Relaxed structures: P212121 BaSiO3(001) on I-42m Cu2ZnSiTe4(110)

4 cells of BaSiO3(001) on 2 of Cu2ZnSiTe4(110), with [1-10] along [1-11]; the film is strained by +1.2% and −3.3% in the plane and +1.3% along its normal. The learned potential PET-MAD placed the film on the substrate, for up to three pairs of terminations. DFT then relaxed up to 6 Å on each side of the interface, with the rest of the substrate held and the rest of the film rigid, and the same atoms of each slab alone.

The interface (24 Ba, 24 Cu, 72 O, 36 Si, 48 Te and 12 Zn atoms), relaxed in r2SCAN+rVV10:
216
Lattice="7.2658 0 0 2.4858 13.723 0 0 0 57.6" pbc="T T F"
Te 6.455 0.955 6.87
Te 4.065 7.817 6.87
Cu 4.232 0.491 7.647
Cu 1.842 7.353 7.647
Te 5.097 4.313 8.799
Te 2.707 11.174 8.799
Si 4.808 6.844 9
Si 9.684 13.706 9
Te 2.399 0.799 9.201
Te 7.275 7.66 9.201
Zn 2.889 3.329 9.666
Zn 7.765 10.19 9.666
Te 6.083 0.899 11.135
Cu 5.925 3.469 11.07
Te 3.693 7.761 11.135
Cu 3.535 10.331 11.07
Cu 3.716 0.01 11.243
Cu 1.326 6.872 11.243
Te 1.147 4.329 11.314
Te 6.023 11.191 11.314
Zn 0 0 13.314
Te 2.51 0.881 13.314
Si 2.438 3.431 13.314
Te 4.87 4.201 13.314
Zn 4.876 6.862 13.314
Te 7.386 7.742 13.314
Si 7.314 10.292 13.314
Te 2.48 11.063 13.314
Cu 3.633 0 15.418
Cu 6.071 3.431 15.418
Te 1.186 4.321 15.35
Cu 1.243 6.862 15.418
Cu 3.681 10.292 15.418
Te 6.062 11.182 15.35
Te 6.014 0.89 15.486
Te 3.624 7.751 15.486
Si 0 0 17.522
Te 2.432 0.77 17.522
Zn 2.438 3.431 17.522
Te 4.948 4.312 17.522
Si 4.876 6.862 17.522
Te 7.308 7.632 17.522
Zn 7.314 10.292 17.522
Te 2.558 11.173 17.522
Cu 3.633 0 19.627
Te 6.014 0.89 19.559
Cu 6.071 3.431 19.627
Cu 1.243 6.862 19.627
Te 3.624 7.751 19.559
Cu 3.681 10.292 19.627
Te 1.186 4.321 19.695
Te 6.062 11.182 19.695
Zn 0 0 21.731
Te 2.51 0.881 21.731
Si 2.438 3.431 21.731
Te 4.87 4.201 21.731
Zn 4.876 6.862 21.731
Te 7.386 7.742 21.731
Si 7.314 10.292 21.731
Te 2.48 11.063 21.731
Cu 3.633 0 23.835
Cu 6.071 3.431 23.835
Te 1.186 4.321 23.768
Cu 1.243 6.862 23.835
Cu 3.681 10.292 23.835
Te 6.062 11.182 23.768
Te 6.014 0.89 23.903
Te 3.624 7.751 23.903
Si 0 0 25.94
Te 2.432 0.77 25.94
Zn 2.438 3.431 25.94
Te 4.948 4.312 25.94
Si 4.876 6.862 25.94
Te 7.308 7.632 25.94
Zn 7.314 10.292 25.94
Te 2.558 11.173 25.94
Te 1.085 4.381 27.912
Te 6.025 0.865 28.009
Te 3.602 7.753 27.973
Te 6.091 11.196 28.036
Cu 3.553 0.02 28.132
Cu 5.98 3.455 28.115
Cu 3.684 10.348 28.109
Cu 8.379 6.934 28.174
Zn 5.311 6.651 29.627
Zn 2.924 13.445 29.655
Si 2.224 3.455 29.936
Si 7.33 10.39 30.094
Te 4.737 4.152 30.253
Te 2.657 0.938 30.366
Te 7.484 7.818 30.421
Te 2.619 10.931 30.376
Te 0.861 4.369 31.724
Te 6.266 11.58 31.946
Cu 3.97 12.709 31.874
Cu 5.935 3.229 32.237
O 3.773 12.799 33.826
O 5.677 2.453 33.952
O 2.579 5.798 34.167
O 6.908 9.134 34.184
Ba 7.152 6.621 34.319
Ba 4.101 9.906 34.32
Ba 8.249 13.384 34.31
Ba 2.753 3.217 34.355
O 3.35 0.625 34.858
O 4.665 7.432 34.989
O 8.948 10.889 34.955
Si 4.431 13.618 35.048
O 7.617 4.058 35.131
Si 6.219 3.306 35.216
Si 7.557 10.133 35.217
Si 3.259 6.715 35.253
O 0.813 1.041 35.483
O 6.446 11.357 35.535
O 5.039 4.419 35.564
O 2.182 7.949 35.623
O 4.489 12.729 36.455
O 6.213 2.401 36.609
O 7.662 9.431 36.746
O 3.358 5.96 36.753
Si 7.254 1.138 36.933
Si 5.523 11.493 36.907
Si 4.284 4.614 37.041
O 4.554 10.224 37.041
Si 8.612 8.093 37.053
O 8.747 13.614 37.072
O 3.253 3.405 37.241
O 7.598 6.864 37.214
Ba 3.783 0.943 37.861
Ba 8.045 4.384 37.895
Ba 5.116 7.824 37.863
Ba 2.125 11.245 37.853
O 0.949 1.512 38.151
O 5.316 4.959 38.211
O 6.365 11.941 38.186
O 2.317 8.466 38.268
O 4.749 1.578 40.263
O 1.737 5.009 40.263
O 5.991 8.44 40.263
O 2.98 11.87 40.263
Ba 0.346 0.831 40.612
Ba 4.601 4.262 40.612
Ba 1.589 7.693 40.612
Ba 5.843 11.124 40.612
O 7.039 3.371 41.216
O 4.027 6.801 41.216
O 8.281 10.232 41.216
O 5.27 13.663 41.216
Si 4.166 0.702 41.465
Si 1.155 4.132 41.465
Si 5.409 7.563 41.465
Si 2.398 10.994 41.465
O 2.287 2.975 41.853
O 6.541 6.405 41.853
O 3.529 9.836 41.853
O 7.784 13.267 41.853
O 4.09 1.518 42.917
O 1.078 4.949 42.917
O 5.333 8.38 42.917
O 2.321 11.81 42.917
Si 3.1 2.805 43.299
Si 7.354 6.236 43.299
Si 4.343 9.667 43.299
Si 8.597 13.098 43.299
O 7.1 0.608 43.526
O 4.088 4.039 43.526
O 8.343 7.47 43.526
O 5.331 10.901 43.526
Ba 6.592 3.045 44.177
Ba 3.581 6.475 44.177
Ba 7.835 9.906 44.177
Ba 4.824 13.337 44.177
O 2.146 2.374 44.504
O 6.4 5.804 44.504
O 3.389 9.235 44.504
O 7.643 12.666 44.504
O 5.745 2.418 46.555
O 2.734 5.848 46.555
O 6.988 9.279 46.555
O 3.977 12.71 46.555
Ba 2.822 3.159 46.929
Ba 7.077 6.59 46.929
Ba 4.065 10.02 46.929
Ba 8.32 13.451 46.929
O 3.413 0.621 47.632
O 7.667 4.051 47.632
O 4.656 7.482 47.632
O 8.91 10.913 47.632
Si 6.267 3.28 47.792
Si 3.256 6.711 47.792
Si 7.51 10.142 47.792
Si 4.499 13.572 47.792
O 0.848 0.986 48.124
O 5.102 4.417 48.124
O 2.09 7.848 48.124
O 6.345 11.278 48.124
O 6.322 2.449 49.233
O 3.311 5.879 49.233
O 7.565 9.31 49.233
O 4.553 12.741 49.233
Si 7.361 1.182 49.62
Si 4.349 4.613 49.62
Si 8.604 8.043 49.62
Si 5.592 11.474 49.62
O 3.346 3.388 49.844
O 7.6 6.819 49.844
O 4.589 10.25 49.844
O 8.843 13.681 49.844
Ba 3.805 0.936 50.428
Ba 0.793 4.367 50.428
Ba 5.048 7.797 50.428
Ba 2.036 11.228 50.428
O 1.125 1.651 50.726
O 5.38 5.081 50.726
O 2.368 8.512 50.726
O 6.623 11.943 50.726

The strained slab of P212121 BaSiO3(001) alone (24 Ba, 72 O and 24 Si atoms), relaxed in r2SCAN+rVV10:
120
Lattice="7.2658 0 0 2.4858 13.723 0 0 0 30.24" pbc="T T F"
O 5.604 2.362 6.776
O 2.593 5.793 6.775
O 6.846 9.223 6.775
O 3.835 12.654 6.776
Ba 2.836 3.165 7.104
Ba 7.089 6.596 7.104
Ba 4.078 10.026 7.104
Ba 8.333 13.457 7.104
O 3.396 0.598 7.659
O 7.651 4.03 7.661
O 4.638 7.46 7.663
O 8.893 10.89 7.661
Si 6.255 3.279 7.89
Si 3.242 6.709 7.89
Si 7.497 10.14 7.889
Si 4.486 13.571 7.889
O 0.895 1.054 8.279
O 5.149 4.485 8.279
O 2.136 7.915 8.279
O 6.391 11.346 8.279
O 6.356 2.515 9.388
O 3.344 5.944 9.387
O 7.598 9.376 9.386
O 4.588 12.807 9.387
Si 7.328 1.204 9.713
Si 4.316 4.634 9.713
Si 8.57 8.065 9.713
Si 5.559 11.496 9.713
O 3.3 3.399 9.854
O 7.554 6.83 9.854
O 4.542 10.262 9.854
O 8.797 13.692 9.853
Ba 3.822 0.961 10.59
Ba 0.811 4.392 10.59
Ba 5.064 7.822 10.59
Ba 2.053 11.253 10.59
O 1.015 1.571 10.942
O 5.269 5.002 10.942
O 2.257 8.433 10.942
O 6.512 11.863 10.942
O 4.726 1.577 12.991
O 1.714 5.008 12.991
O 5.968 8.439 12.991
O 2.957 11.87 12.991
Ba 0.323 0.831 13.34
Ba 4.578 4.262 13.34
Ba 1.566 7.692 13.34
Ba 5.82 11.123 13.34
O 7.016 3.37 13.944
O 4.004 6.801 13.944
O 8.258 10.232 13.944
O 5.247 13.662 13.944
Si 4.143 0.701 14.194
Si 1.132 4.132 14.194
Si 5.386 7.562 14.194
Si 2.375 10.993 14.194
O 2.263 2.974 14.582
O 6.518 6.405 14.582
O 3.506 9.836 14.582
O 7.761 13.266 14.582
O 4.067 1.518 15.645
O 1.055 4.948 15.645
O 5.31 8.379 15.645
O 2.298 11.81 15.645
Si 3.077 2.805 16.027
Si 7.331 6.236 16.027
Si 4.32 9.666 16.027
Si 8.574 13.097 16.027
O 7.077 0.608 16.255
O 4.065 4.038 16.255
O 8.32 7.469 16.255
O 5.308 10.9 16.255
Ba 6.569 3.044 16.905
Ba 3.558 6.475 16.905
Ba 7.812 9.906 16.905
Ba 4.801 13.336 16.905
O 2.123 2.373 17.232
O 6.377 5.804 17.232
O 3.366 9.235 17.232
O 7.62 12.665 17.232
O 5.722 2.417 19.283
O 2.711 5.848 19.283
O 6.965 9.279 19.283
O 3.954 12.709 19.283
Ba 2.799 3.158 19.658
Ba 7.054 6.589 19.658
Ba 4.042 10.02 19.658
Ba 8.296 13.451 19.658
O 3.39 0.62 20.36
O 7.644 4.051 20.36
O 4.633 7.481 20.36
O 8.887 10.912 20.36
Si 6.244 3.279 20.52
Si 3.233 6.71 20.52
Si 7.487 10.141 20.52
Si 4.476 13.572 20.52
O 0.824 0.985 20.853
O 5.079 4.416 20.853
O 2.067 7.847 20.853
O 6.322 11.278 20.853
O 6.299 2.448 21.962
O 3.288 5.879 21.962
O 7.542 9.31 21.962
O 4.53 12.74 21.962
Si 7.338 1.181 22.349
Si 4.326 4.612 22.349
Si 8.58 8.043 22.349
Si 5.569 11.473 22.349
O 3.323 3.388 22.572
O 7.577 6.818 22.572
O 4.566 10.249 22.572
O 8.82 13.68 22.572
Ba 3.782 0.935 23.157
Ba 8.036 4.366 23.157
Ba 5.025 7.797 23.157
Ba 9.279 11.228 23.157
O 1.102 1.65 23.455
O 5.357 5.081 23.455
O 2.345 8.511 23.455
O 6.6 11.942 23.455
